Relaxed structures from a DFT study of Co at the coincidence interface of Mo(001) with TiN(001)

They can include metastable forms and reference structures, such as a clean host or a free molecule. Learned potentials proposed many of the starting structures, and made any amorphous part.

A periodic cell (CoMo73N36Ti36, net moment 1.6 μB), relaxed in r2SCAN with the first 26 atoms held:
146
Lattice="6.3013 6.3013 0 -6.3013 6.3013 0 -0.3913 -0.3913 23.6406" pbc="T T T"
Ti 0.128 2.231 19.224
N -2.032 6.373 19.151
Ti 2.118 4.221 19.257
N -4.114 4.291 19.339
Ti 0.077 6.375 19.267
Ti -2.03 8.482 19.267
Ti 2.101 8.51 19.252
Ti 0.106 10.506 19.252
Ti -2.035 4.213 19.351
N 0.045 4.298 19.352
N 4.235 4.281 19.358
N 2.178 6.338 19.358
Ti -4.191 6.37 19.351
Ti 4.269 6.372 19.354
N 0.043 8.448 19.354
N -4.107 8.45 19.352
N 0.029 0.049 19.465
N -2.054 2.132 19.465
Mo -3.588 4.816 21.495
Mo -0.289 4.812 21.5
Mo 2.977 5.08 21.509
Mo -3.592 8.115 21.5
Mo -0.277 8.128 21.508
Mo -0.518 1.585 21.584
Mo 3.044 7.966 21.555
Mo -0.438 11.449 21.555
Mo 0.102 2.171 0.991
Mo -3.055 5.319 0.98
Mo 0.088 5.321 0.975
Mo 3.227 5.296 0.983
Mo -3.048 8.458 0.976
Mo 0.083 8.453 0.978
Mo 3.223 8.469 0.996
Mo 0.098 11.596 0.997
Mo -1.473 3.745 2.53
Mo 1.682 3.736 2.522
Mo -4.613 6.884 2.529
Mo -1.47 6.887 2.514
Mo 1.672 6.884 2.534
Mo -1.472 10.029 2.532
Mo 1.677 10.036 2.543
Mo 4.829 6.883 2.577
Mo 0.121 2.162 4.114
Mo -3.031 5.313 4.135
Mo 0.119 5.321 4.132
Mo 3.268 5.306 4.135
Mo -3.021 8.461 4.134
Mo 0.12 8.46 4.147
Mo 3.261 8.462 4.141
Mo 0.12 11.601 4.141
Mo -1.448 3.745 5.67
Mo 1.717 3.744 5.669
Mo -4.587 6.878 5.67
Mo -1.443 6.886 5.705
Mo 1.714 6.882 5.715
Mo 4.851 6.874 5.686
Mo -1.443 10.037 5.707
Mo 1.712 10.04 5.718
Mo 0.149 2.161 7.179
Mo -3 5.315 7.293
Mo 3.299 5.306 7.289
Mo 0.145 5.358 7.288
Mo -2.954 8.462 7.283
Mo 0.154 8.46 7.291
Mo 3.272 8.461 7.266
Mo 0.146 11.567 7.289
Mo 1.61 3.606 8.731
Mo -1.295 3.651 8.726
Mo -4.691 7.019 8.729
Mo 5.006 6.973 8.73
Mo -1.478 6.848 8.905
Mo 1.864 6.765 8.915
Mo -1.483 10.08 8.905
Mo 1.868 10.16 8.916
Mo 0.369 8.465 10.046
Co 3.341 8.459 10.115
Mo 0.14 2.154 10.538
Mo 0.074 5.682 10.633
Mo 0.067 11.252 10.63
Mo -2.615 8.466 10.682
Mo -2.195 4.434 10.957
Mo 2.306 4.361 11.011
Mo 4.108 6.19 10.969
Mo -3.996 6.262 11.008
Ti 0.01 8.464 12.727
N 0.031 6.334 12.831
N -2.08 8.463 12.839
N 0.029 10.593 12.847
Ti -2.103 2.162 12.891
N 0.017 2.158 12.876
Ti 0.03 0.123 12.97
Ti 2.088 2.163 12.987
Ti -4.23 4.164 12.973
Ti 0.032 4.197 12.974
N -2.08 4.251 12.983
N 2.136 4.26 13.03
N -4.166 6.364 13.022
Ti -1.999 6.398 12.992
N 4.222 6.373 12.997
Ti 2.073 6.459 12.975
N 2.102 8.46 13.013
Ti -2.001 10.529 13.004
Ti -2.07 4.239 15.02
Ti -4.169 6.364 15.04
N -2.063 6.353 15.039
Ti 0.043 6.377 15.041
Ti 4.234 6.382 15.039
Ti -2.048 8.466 15.042
N 0.03 8.464 15.03
N 0.033 0.055 15.078
N -2.071 2.16 15.063
Ti 0.032 2.162 15.112
N 2.144 2.159 15.075
N -4.165 4.263 15.064
N 0.031 4.269 15.066
Ti 2.133 4.256 15.06
N 4.241 4.272 15.068
N 2.138 6.363 15.064
Ti 2.115 8.464 15.108
Ti 0.042 10.548 15.065
Ti 0.028 0.06 17.239
N 0.044 2.161 17.185
N -2.055 4.248 17.199
Ti -4.135 4.283 17.191
Ti 0.026 4.28 17.191
N 2.147 4.263 17.183
Ti 4.247 4.291 17.198
N -4.166 6.36 17.206
Ti -2.063 6.353 17.184
N 0.054 6.362 17.178
Ti 2.176 6.362 17.208
N 4.252 6.369 17.218
Ti -4.133 8.442 17.194
N -2.052 8.47 17.177
Ti 0.031 8.45 17.196
N 2.148 8.463 17.201
N 0.047 10.566 17.181
Ti -2.055 2.143 17.254
Mo -1.895 6.493 22.95
Mo 1.26 3.348 22.992
Mo -1.892 3.368 23.029
Mo -5.023 6.496 23.026
Mo 1.237 6.499 22.993
Mo -1.889 9.627 22.992
Mo 1.25 9.635 23.005
Mo 4.399 6.488 23.177

A periodic cell (CoMo73N36Ti36, net moment 1.3 μB), relaxed in r2SCAN with the first 26 atoms held:
146
Lattice="6.3013 6.3013 0 -6.3013 6.3013 0 -0.3913 -0.3913 23.6406" pbc="T T T"
Ti 0.128 2.231 19.224
N -2.032 6.373 19.151
Ti 2.118 4.221 19.257
N -4.114 4.291 19.339
Ti 0.077 6.375 19.267
Ti -2.03 8.482 19.267
Ti 2.101 8.51 19.252
Ti 0.106 10.506 19.252
Ti -2.035 4.213 19.351
N 0.045 4.298 19.352
N 4.235 4.281 19.358
N 2.178 6.338 19.358
Ti -4.191 6.37 19.351
Ti 4.269 6.372 19.354
N 0.043 8.448 19.354
N -4.107 8.45 19.352
N 0.029 0.049 19.465
N -2.054 2.132 19.465
Mo -3.588 4.816 21.495
Mo -0.289 4.812 21.5
Mo 2.977 5.08 21.509
Mo -3.592 8.115 21.5
Mo -0.277 8.128 21.508
Mo -0.518 1.585 21.584
Mo 3.044 7.966 21.555
Mo -0.438 11.449 21.555
Mo 0.061 2.177 0.999
Mo -3.094 5.324 0.984
Mo 0.048 5.328 0.98
Mo 3.187 5.305 0.988
Mo -3.088 8.467 0.983
Mo 0.042 8.459 0.981
Mo 3.184 8.476 1.002
Mo 0.057 11.601 1.004
Mo 1.624 3.747 2.528
Mo -1.53 3.754 2.548
Mo -4.671 6.893 2.537
Mo -1.527 6.896 2.517
Mo 1.615 6.893 2.54
Mo -1.53 10.038 2.538
Mo 1.621 10.043 2.544
Mo 4.771 6.893 2.584
Mo 0.045 2.174 4.131
Mo -3.108 5.323 4.144
Mo 0.04 5.33 4.144
Mo 3.193 5.321 4.149
Mo -3.1 8.474 4.144
Mo 0.043 8.473 4.152
Mo 3.187 8.477 4.152
Mo 0.043 11.616 4.152
Mo -1.54 3.756 5.71
Mo 1.622 3.758 5.681
Mo -4.681 6.895 5.675
Mo -1.54 6.895 5.707
Mo 1.621 6.897 5.713
Mo 4.759 6.894 5.699
Mo -1.539 10.057 5.715
Mo 1.621 10.057 5.713
Mo 0.033 2.185 7.208
Mo -3.109 5.329 7.301
Mo 0.006 5.348 7.314
Mo 3.177 5.337 7.314
Mo -3.085 8.487 7.309
Mo 0.038 8.475 7.274
Mo 3.17 8.511 7.312
Mo 0.032 11.605 7.309
Co -1.418 3.636 8.682
Mo -4.802 7.021 8.744
Mo 1.436 3.649 8.752
Mo 4.87 7.083 8.755
Mo -1.619 6.775 8.893
Mo 1.697 6.82 8.882
Mo -1.634 10.149 8.883
Mo 1.75 10.141 8.889
Mo 0.033 8.497 9.97
Mo 0.084 2.13 10.564
Mo 0.045 5.692 10.641
Mo -2.781 8.472 10.592
Mo 2.836 8.478 10.634
Mo 0.048 11.3 10.589
Mo -2.128 4.343 10.949
Mo 2.286 4.397 11.002
Mo -3.981 6.192 10.983
Mo 4.125 6.234 11.007
Ti 0.067 8.456 12.534
N 0.064 6.347 12.811
N -2.05 8.456 12.813
N 2.175 8.455 12.824
N 0.062 10.57 12.83
N 0.066 2.146 12.887
Ti 0.069 0.105 12.963
Ti -1.978 2.152 12.975
Ti 2.11 2.15 12.967
Ti -4.193 4.198 12.979
Ti 0.068 4.193 12.977
N -2.036 4.254 12.981
N 2.167 4.259 13.023
N -4.132 6.349 13.008
Ti -1.982 6.412 12.968
Ti 2.107 6.416 13
N 4.262 6.353 13.027
Ti -1.974 10.495 12.992
Ti -2.036 4.252 15.028
Ti -4.142 6.356 15.039
N -2.041 6.355 15.025
Ti 0.062 6.385 15.033
Ti -2.012 8.461 15.042
N 0.064 8.46 15.025
N -2.049 2.157 15.081
Ti 0.064 2.155 15.112
N -4.136 4.26 15.054
N 0.06 4.269 15.069
Ti 2.159 4.25 15.059
N -6.237 6.346 15.081
N 2.166 6.359 15.065
Ti 4.27 6.36 15.059
N -4.125 8.454 15.068
Ti 2.135 8.462 15.06
Ti 0.063 10.533 15.069
N -2.037 10.562 15.064
Ti 0.044 0.055 17.245
Ti -2.044 2.142 17.238
N 0.059 2.158 17.185
N -2.042 4.248 17.198
Ti -4.122 4.276 17.176
Ti 0.039 4.28 17.19
N 2.161 4.26 17.182
Ti 4.262 4.285 17.193
N -4.152 6.358 17.201
Ti -2.046 6.352 17.182
N 0.067 6.363 17.175
Ti 2.185 6.361 17.192
N 4.265 6.364 17.224
Ti -4.122 8.44 17.195
Ti 0.048 8.448 17.196
N -2.038 8.467 17.177
N 2.161 8.461 17.178
N 0.062 10.561 17.18
Mo 1.238 3.348 22.994
Mo -1.913 3.369 23.034
Mo -5.042 6.5 23.031
Mo -1.916 6.496 22.951
Mo 1.22 6.501 22.995
Mo -1.91 9.631 22.993
Mo 1.228 9.641 23.004
Mo 4.38 6.49 23.18

A periodic cell (CoMo73N36Ti36, net moment 2.1 μB), relaxed in r2SCAN with the first 26 atoms held:
146
Lattice="6.3013 6.3013 0 -6.3013 6.3013 0 -0.3913 -0.3913 23.6406" pbc="T T T"
Ti 0.128 2.231 19.224
N -2.032 6.373 19.151
Ti 2.118 4.221 19.257
N -4.114 4.291 19.339
Ti 0.077 6.375 19.267
Ti -2.03 8.482 19.267
Ti 2.101 8.51 19.252
Ti 0.106 10.506 19.252
Ti -2.035 4.213 19.351
N 0.045 4.298 19.352
N 4.235 4.281 19.358
N 2.178 6.338 19.358
Ti -4.191 6.37 19.351
Ti 4.269 6.372 19.354
N 0.043 8.448 19.354
N -4.107 8.45 19.352
N 0.029 0.049 19.465
N -2.054 2.132 19.465
Mo -3.588 4.816 21.495
Mo -0.289 4.812 21.5
Mo 2.977 5.08 21.509
Mo -3.592 8.115 21.5
Mo -0.277 8.128 21.508
Mo -0.518 1.585 21.584
Mo 3.044 7.966 21.555
Mo -0.438 11.449 21.555
Mo 0.068 2.172 0.988
Mo -3.087 5.319 0.981
Mo 0.055 5.321 0.975
Mo 3.194 5.297 0.981
Mo -3.082 8.459 0.977
Mo 0.048 8.453 0.976
Mo 3.192 8.469 0.998
Mo 0.065 11.596 0.997
Mo -1.521 3.745 2.532
Mo 1.635 3.738 2.524
Mo -4.661 6.883 2.531
Mo -1.518 6.887 2.515
Mo 1.624 6.884 2.533
Mo -1.52 10.029 2.532
Mo 1.631 10.035 2.541
Mo 4.78 6.883 2.58
Mo 0.058 2.162 4.107
Mo -3.094 5.31 4.14
Mo 0.056 5.322 4.131
Mo 3.205 5.308 4.139
Mo -3.084 8.461 4.132
Mo 0.056 8.46 4.145
Mo 3.196 8.462 4.14
Mo 0.057 11.601 4.14
Mo -1.527 3.744 5.677
Mo 1.641 3.746 5.675
Mo -4.662 6.876 5.675
Mo -1.523 6.883 5.705
Mo 1.637 6.882 5.707
Mo 4.77 6.874 5.693
Mo -1.523 10.041 5.708
Mo 1.635 10.039 5.71
Mo 0.058 2.161 7.145
Mo -3.091 5.312 7.297
Mo 0.058 5.34 7.297
Mo 3.207 5.308 7.293
Mo -3.065 8.462 7.296
Mo 0.054 8.459 7.26
Mo 3.179 8.461 7.295
Mo 0.057 11.584 7.297
Mo -1.353 3.573 8.755
Mo 1.47 3.574 8.754
Mo -4.831 7.049 8.751
Mo 4.945 7.049 8.756
Mo -1.613 6.792 8.883
Mo 1.73 6.786 8.88
Mo -1.619 10.135 8.882
Mo 1.734 10.136 8.877
Mo 0.064 8.468 9.975
Mo 0.062 5.679 10.621
Mo -2.737 8.465 10.613
Mo 2.847 8.46 10.615
Mo 0.057 11.254 10.614
Co 0.059 2.155 10.665
Mo -2.195 4.408 10.984
Mo 2.307 4.415 10.988
Mo -3.998 6.209 10.984
Mo 4.11 6.212 10.993
Ti 0.06 8.463 12.54
N 0.059 6.351 12.822
N -2.055 8.463 12.818
N 2.171 8.46 12.835
N 0.056 10.575 12.836
N 0.055 2.157 12.913
Ti 0.057 0.123 12.98
Ti -1.98 2.161 12.98
Ti 2.094 2.163 12.983
Ti -4.208 4.196 13.005
Ti 0.059 4.196 12.982
N -2.045 4.264 13.002
N 2.161 4.264 13.011
N -4.142 6.36 13.003
Ti -1.979 6.426 12.992
Ti 2.097 6.425 13.007
N 4.257 6.36 13.016
Ti -1.979 10.501 13.005
Ti -2.037 4.254 15.039
Ti -4.151 6.366 15.04
N -2.046 6.359 15.035
Ti 0.06 6.389 15.04
Ti -2.014 8.465 15.04
N 0.06 8.464 15.033
N -2.055 2.161 15.086
Ti 0.058 2.162 15.134
N -4.14 4.265 15.064
N 0.056 4.275 15.073
Ti 2.151 4.254 15.057
N 4.258 4.266 15.066
N -6.243 6.35 15.086
N 2.163 6.362 15.066
Ti 4.267 6.369 15.059
N -4.129 8.46 15.072
Ti 2.131 8.465 15.066
Ti 0.058 10.536 15.066
Ti 0.042 0.056 17.241
Ti -2.048 2.144 17.24
N 0.056 2.161 17.196
Ti -4.126 4.279 17.173
N -2.045 4.25 17.206
Ti 0.039 4.284 17.192
N 2.159 4.263 17.183
Ti 4.26 4.287 17.192
N -4.154 6.36 17.206
Ti -2.049 6.356 17.181
N 0.065 6.365 17.178
Ti 2.182 6.364 17.191
N 4.262 6.366 17.225
Ti -4.122 8.443 17.191
N -2.039 8.471 17.178
Ti 0.046 8.45 17.203
N 2.159 8.464 17.181
N 0.059 10.563 17.181
Mo 1.241 3.345 22.993
Mo -1.91 3.368 23.03
Mo -5.038 6.496 23.029
Mo -1.913 6.493 22.95
Mo 1.223 6.497 22.992
Mo -1.907 9.629 22.992
Mo 1.232 9.637 23.003
Mo 4.384 6.488 23.18

A slab (CoMo74N36Ti36, net moment 1.9 μB), relaxed in r2SCAN with the first 26 atoms held:
147
Lattice="6.3013 6.3013 0 -6.3013 6.3013 0 0 0 35.49" pbc="T T F"
Ti 0.128 2.231 12.841
N -2.032 6.373 12.768
Ti 2.118 4.221 12.874
Ti 0.077 6.375 12.884
Ti -2.03 8.482 12.884
Ti 2.101 8.51 12.869
Ti 0.106 10.506 12.869
Ti -2.035 4.213 12.968
N -4.114 4.291 12.956
N 0.045 4.298 12.969
N 4.235 4.281 12.975
N 2.178 6.338 12.975
Ti -4.191 6.37 12.968
Ti 4.269 6.372 12.971
N 0.043 8.448 12.971
N -4.107 8.45 12.969
N 0.029 0.049 13.082
N -2.054 2.132 13.082
Mo -3.588 4.816 15.112
Mo -0.289 4.812 15.117
Mo 2.977 5.08 15.126
Mo -3.592 8.115 15.117
Mo -0.277 8.128 15.126
Mo -0.518 1.585 15.201
Mo 3.044 7.966 15.172
Mo -0.438 11.449 15.172
N 0.052 2.156 6.526
N -2.043 4.259 6.495
N 2.16 4.264 6.509
N -4.146 6.362 6.495
N 0.057 6.361 6.499
N 4.257 6.361 6.512
N -2.044 8.463 6.499
N 2.162 8.458 6.517
N 0.053 10.567 6.517
Ti 0.056 0.059 6.684
Ti -2.044 2.161 6.684
Ti 2.158 2.158 6.675
Ti -4.143 4.262 6.677
Ti 0.055 4.262 6.675
Ti 4.256 4.261 6.679
Ti -2.045 6.361 6.652
Ti 2.158 6.36 6.679
Ti 0.056 8.46 6.673
N -2.045 6.36 8.646
N 0.056 0.06 8.691
N -2.043 2.16 8.691
Ti 0.06 2.164 8.718
N 2.158 2.157 8.674
N -4.142 4.264 8.68
Ti -2.045 4.257 8.668
N 0.053 4.262 8.674
Ti 2.15 4.254 8.69
N 4.259 4.261 8.679
Ti -4.149 6.361 8.668
Ti 0.061 6.362 8.677
N 2.158 6.362 8.679
Ti 4.259 6.363 8.692
Ti -2.043 8.465 8.676
N 0.055 8.46 8.669
Ti 2.151 8.468 8.702
Ti 0.063 10.557 8.701
Ti 0.039 0.058 10.831
Ti -2.046 2.143 10.833
N 0.057 2.162 10.809
N -2.043 4.249 10.832
Ti -4.121 4.285 10.791
Ti 0.038 4.279 10.782
N 2.155 4.259 10.808
Ti 4.254 4.294 10.809
Ti -2.057 6.348 10.799
N -4.156 6.362 10.831
N 0.064 6.363 10.81
Ti 2.19 6.358 10.807
Ti -4.126 8.443 10.782
N -2.042 8.47 10.811
Ti 0.046 8.452 10.769
N 2.158 8.463 10.813
N 0.058 10.563 10.813
N 4.263 6.367 10.853
Mo 1.242 3.347 16.61
Mo -1.913 6.491 16.563
Mo 1.224 6.498 16.612
Mo -1.907 9.628 16.609
Mo 1.232 9.637 16.622
Mo -1.909 3.366 16.652
Mo -5.04 6.496 16.651
Mo 4.383 6.487 16.801
Mo -3.48 4.924 18.235
Mo -0.338 4.931 18.229
Mo 2.8 4.907 18.236
Mo -3.475 8.068 18.231
Mo -0.344 8.061 18.227
Mo 2.795 8.078 18.248
Mo -0.325 1.779 18.261
Mo -0.327 11.202 18.251
Mo 1.239 3.344 19.787
Mo -1.913 3.351 19.804
Mo -5.056 6.493 19.8
Mo -1.912 6.495 19.768
Mo 1.232 6.492 19.797
Mo 4.389 6.492 19.845
Mo -1.916 9.638 19.786
Mo 1.237 9.644 19.8
Mo -0.336 1.77 21.398
Mo -3.486 4.92 21.384
Mo -0.337 4.92 21.381
Mo 2.811 4.917 21.391
Mo -3.487 8.068 21.386
Mo -0.343 8.069 21.374
Mo 2.812 8.07 21.388
Mo -0.336 11.217 21.392
Mo 1.238 3.346 22.936
Mo -5.066 6.493 22.947
Mo -1.911 9.644 22.949
Mo -1.913 3.345 22.961
Mo -1.912 6.493 22.955
Mo 1.237 6.497 22.98
Mo 4.386 6.496 22.957
Mo 1.238 9.643 22.964
Mo -0.357 1.778 24.538
Mo -3.476 4.905 24.533
Mo -0.348 4.938 24.528
Mo 2.805 4.925 24.543
Mo -3.466 8.061 24.532
Mo -0.332 8.062 24.508
Mo 2.798 8.077 24.522
Mo -0.335 11.201 24.527
Mo -1.929 3.346 26.146
Mo 1.231 3.355 26.062
Mo -5.06 6.487 26.077
Mo 4.372 6.503 26.082
Mo -1.902 9.63 26.129
Mo 1.231 9.628 26.145
Mo -1.895 6.502 26.15
Mo 1.25 6.503 26.182
Mo -0.453 8.136 27.518
Mo -0.254 4.823 27.589
Mo -3.578 4.999 27.587
Mo 2.905 8.04 27.566
Mo -0.301 11.24 27.621
Mo -0.281 1.778 27.684
Mo 2.793 4.852 27.679
Mo -3.577 8.079 27.657
Co 4.443 6.446 28.789
Mo 1.287 3.349 29.003
Mo -5.175 6.466 29.003

A slab (CoMo73N36Ti36, net moment 2.6 μB), relaxed in r2SCAN with the first 26 atoms held:
146
Lattice="6.3013 6.3013 0 -6.3013 6.3013 0 0 0 35.49" pbc="T T F"
Ti 0.128 2.231 12.841
N -2.032 6.373 12.768
Ti 2.118 4.221 12.874
Ti 0.077 6.375 12.884
Ti -2.03 8.482 12.884
Ti 2.101 8.51 12.869
Ti 0.106 10.506 12.869
Ti -2.035 4.213 12.968
N -4.114 4.291 12.956
N 0.045 4.298 12.969
N 4.235 4.281 12.975
N 2.178 6.338 12.975
Ti -4.191 6.37 12.968
Ti 4.269 6.372 12.971
N 0.043 8.448 12.971
N -4.107 8.45 12.969
N 0.029 0.049 13.082
N -2.054 2.132 13.082
Mo -3.588 4.816 15.112
Mo -0.289 4.812 15.117
Mo 2.977 5.08 15.126
Mo -3.592 8.115 15.117
Mo -0.277 8.128 15.126
Mo -0.518 1.585 15.201
Mo 3.044 7.966 15.172
Mo -0.438 11.449 15.172
N 0.052 2.156 6.526
N -2.043 4.259 6.495
N 2.16 4.264 6.509
N -4.146 6.362 6.495
N 0.057 6.362 6.499
N 4.257 6.361 6.512
N -2.044 8.463 6.499
N 2.162 8.458 6.517
N 0.053 10.567 6.517
Ti 0.056 0.059 6.685
Ti -2.045 2.161 6.684
Ti 2.158 2.158 6.675
Ti -4.143 4.263 6.677
Ti 0.055 4.262 6.675
Ti 4.256 4.261 6.679
Ti -2.044 6.361 6.652
Ti 2.158 6.36 6.679
Ti 0.056 8.46 6.673
N -2.045 6.361 8.646
N 0.056 0.06 8.691
N -2.043 2.16 8.691
Ti 0.06 2.164 8.718
N 2.158 2.157 8.674
N -4.142 4.264 8.68
Ti -2.045 4.257 8.668
N 0.053 4.262 8.674
Ti 2.15 4.254 8.69
N 4.259 4.261 8.679
Ti -4.149 6.361 8.669
Ti 0.061 6.362 8.677
N 2.157 6.363 8.679
Ti 4.259 6.363 8.692
Ti -2.043 8.465 8.676
N 0.055 8.46 8.669
Ti 2.152 8.468 8.702
Ti 0.062 10.557 8.701
Ti 0.039 0.058 10.831
Ti -2.046 2.143 10.833
N 0.057 2.162 10.809
N -2.043 4.249 10.832
Ti -4.121 4.285 10.791
Ti 0.038 4.279 10.782
N 2.155 4.259 10.808
Ti 4.254 4.294 10.808
Ti -2.057 6.348 10.798
N -4.156 6.362 10.831
N 0.064 6.363 10.81
Ti 2.19 6.358 10.807
Ti -4.126 8.443 10.782
N -2.042 8.47 10.811
Ti 0.046 8.452 10.77
N 2.158 8.463 10.813
N 0.058 10.563 10.813
N 4.263 6.367 10.853
Mo 1.242 3.346 16.613
Mo -1.914 6.491 16.563
Mo 1.224 6.498 16.614
Mo -1.906 9.628 16.611
Mo 1.232 9.637 16.625
Mo -1.909 3.365 16.653
Mo -5.04 6.496 16.652
Mo 4.383 6.487 16.806
Mo -3.48 4.924 18.234
Mo -0.338 4.929 18.23
Mo 2.802 4.905 18.234
Mo -3.475 8.068 18.23
Mo -0.343 8.061 18.228
Mo 2.796 8.078 18.247
Mo -0.326 11.201 18.249
Mo -0.325 1.778 18.258
Mo 1.24 3.343 19.793
Mo -1.911 3.351 19.805
Mo -5.054 6.493 19.802
Mo -1.911 6.493 19.769
Mo 1.231 6.49 19.796
Mo -1.915 9.635 19.79
Mo 1.238 9.643 19.808
Mo 4.39 6.491 19.854
Mo -0.337 1.769 21.391
Mo -3.486 4.917 21.379
Mo -0.336 4.92 21.381
Mo 2.811 4.916 21.386
Mo -3.484 8.069 21.381
Mo -0.34 8.065 21.376
Mo 2.813 8.068 21.384
Mo -0.336 11.216 21.387
Mo 1.239 3.342 22.939
Mo -1.912 6.492 22.946
Mo -1.913 3.341 22.96
Mo -5.064 6.487 22.953
Mo 1.239 6.496 22.975
Mo 4.389 6.493 22.973
Mo -1.912 9.644 22.954
Mo 1.239 9.639 22.979
Mo -0.352 1.763 24.528
Mo -3.487 4.901 24.522
Mo -0.345 4.935 24.529
Mo 2.819 4.931 24.528
Mo -3.47 8.062 24.528
Mo -0.328 8.068 24.519
Mo 2.802 8.07 24.518
Mo -0.337 11.202 24.522
Mo -1.928 3.335 26.134
Mo 1.238 3.349 26.064
Mo -5.063 6.472 26.085
Mo -1.907 6.486 26.132
Mo 4.381 6.487 26.142
Mo -1.896 9.636 26.13
Mo 1.238 6.515 26.175
Mo 1.24 9.65 26.19
Mo -0.496 8.023 27.532
Mo 2.947 8.038 27.525
Mo -0.298 1.815 27.623
Mo -0.268 4.832 27.589
Mo 2.745 4.815 27.591
Mo -3.512 4.994 27.578
Mo -3.515 8.111 27.623
Mo -0.312 11.292 27.577
Co -5.062 6.545 28.829
Mo 1.239 3.252 28.981

A slab (CoMo73N36Ti36, net moment 1.3 μB), relaxed in r2SCAN with the first 26 atoms held:
146
Lattice="6.3013 6.3013 0 -6.3013 6.3013 0 0 0 35.49" pbc="T T F"
Ti 0.128 2.231 12.841
N -2.032 6.373 12.768
Ti 2.118 4.221 12.874
Ti 0.077 6.375 12.884
Ti -2.03 8.482 12.884
Ti 2.101 8.51 12.869
Ti 0.106 10.506 12.869
Ti -2.035 4.213 12.968
N -4.114 4.291 12.956
N 0.045 4.298 12.969
N 4.235 4.281 12.975
N 2.178 6.338 12.975
Ti -4.191 6.37 12.968
Ti 4.269 6.372 12.971
N 0.043 8.448 12.971
N -4.107 8.45 12.969
N 0.029 0.049 13.082
N -2.054 2.132 13.082
Mo -3.588 4.816 15.112
Mo -0.289 4.812 15.117
Mo 2.977 5.08 15.126
Mo -3.592 8.115 15.117
Mo -0.277 8.128 15.126
Mo -0.518 1.585 15.201
Mo 3.044 7.966 15.172
Mo -0.438 11.449 15.172
N 0.052 2.156 6.526
N -2.043 4.259 6.495
N 2.16 4.264 6.509
N -4.146 6.362 6.495
N 0.057 6.362 6.499
N 4.258 6.362 6.512
N -2.044 8.463 6.498
N 2.162 8.458 6.517
N 0.053 10.567 6.517
Ti 0.056 0.059 6.684
Ti -2.044 2.161 6.684
Ti 2.158 2.158 6.675
Ti -4.143 4.262 6.677
Ti 0.055 4.262 6.675
Ti 4.256 4.261 6.679
Ti -2.044 6.361 6.652
Ti 2.158 6.36 6.679
Ti 0.056 8.46 6.673
N -2.045 6.361 8.646
N 0.056 0.06 8.691
N -2.043 2.16 8.691
Ti 0.06 2.164 8.718
N 2.158 2.157 8.674
N -4.142 4.264 8.68
Ti -2.045 4.257 8.668
N 0.053 4.262 8.674
Ti 2.15 4.254 8.69
N 4.259 4.261 8.679
Ti -4.149 6.361 8.668
Ti 0.061 6.362 8.676
N 2.158 6.363 8.679
Ti 4.259 6.363 8.692
Ti -2.043 8.465 8.676
N 0.055 8.46 8.669
Ti 2.152 8.468 8.702
Ti 0.063 10.557 8.701
Ti 0.039 0.058 10.831
Ti -2.046 2.143 10.833
N 0.057 2.162 10.809
N -2.043 4.249 10.832
Ti -4.121 4.285 10.79
Ti 0.038 4.279 10.782
N 2.155 4.259 10.807
Ti 4.254 4.294 10.809
Ti -2.057 6.348 10.799
N -4.156 6.362 10.831
N 0.064 6.363 10.81
Ti 2.19 6.358 10.807
Ti -4.126 8.443 10.782
N -2.042 8.47 10.81
Ti 0.046 8.452 10.769
N 2.159 8.463 10.813
N 0.058 10.563 10.813
N 4.263 6.367 10.853
Mo 1.243 3.347 16.614
Mo -1.912 6.491 16.563
Mo 1.224 6.499 16.612
Mo -1.906 9.628 16.609
Mo 1.232 9.637 16.623
Mo -1.909 3.366 16.652
Mo -5.039 6.496 16.652
Mo 4.384 6.487 16.806
Mo -3.48 4.925 18.236
Mo -0.337 4.93 18.229
Mo 2.801 4.906 18.234
Mo -3.475 8.068 18.231
Mo -0.343 8.061 18.23
Mo 2.796 8.078 18.246
Mo -0.327 11.201 18.25
Mo -0.325 1.778 18.258
Mo 1.239 3.343 19.792
Mo -1.912 3.352 19.803
Mo -5.055 6.493 19.799
Mo -1.912 6.496 19.767
Mo 1.232 6.49 19.795
Mo -1.915 9.637 19.786
Mo 1.238 9.644 19.804
Mo 4.39 6.493 19.855
Mo -0.338 1.77 21.393
Mo -3.486 4.918 21.386
Mo -0.338 4.92 21.379
Mo 2.812 4.916 21.388
Mo -3.486 8.068 21.382
Mo -0.339 8.068 21.383
Mo 2.814 8.069 21.381
Mo -0.336 11.218 21.389
Mo 1.237 3.345 22.946
Mo -5.066 6.491 22.947
Mo -1.912 6.494 22.944
Mo -1.912 9.643 22.949
Mo -1.917 3.341 22.959
Mo 1.238 6.496 22.975
Mo 4.385 6.493 22.976
Mo 1.236 9.641 22.977
Mo -0.363 1.769 24.53
Mo -3.482 4.905 24.526
Mo -0.346 4.937 24.525
Mo 2.816 4.93 24.525
Mo -3.462 8.067 24.527
Mo -0.328 8.068 24.528
Mo 2.799 8.069 24.503
Mo -0.345 11.201 24.526
Mo 1.238 3.346 26.068
Mo -5.064 6.488 26.067
Mo -1.906 6.487 26.12
Mo -1.905 9.649 26.12
Mo -1.931 3.333 26.153
Mo 1.247 6.495 26.162
Mo 4.37 6.504 26.156
Mo 1.248 9.641 26.162
Co -0.396 8.067 27.405
Mo 2.837 8.07 27.506
Mo -0.24 1.772 27.64
Mo 2.758 4.813 27.59
Mo -0.294 4.867 27.587
Mo -3.536 5.014 27.591
Mo -0.29 11.279 27.588
Mo -3.535 8.067 27.654
Mo 1.253 3.358 28.97
Mo -5.041 6.48 28.968
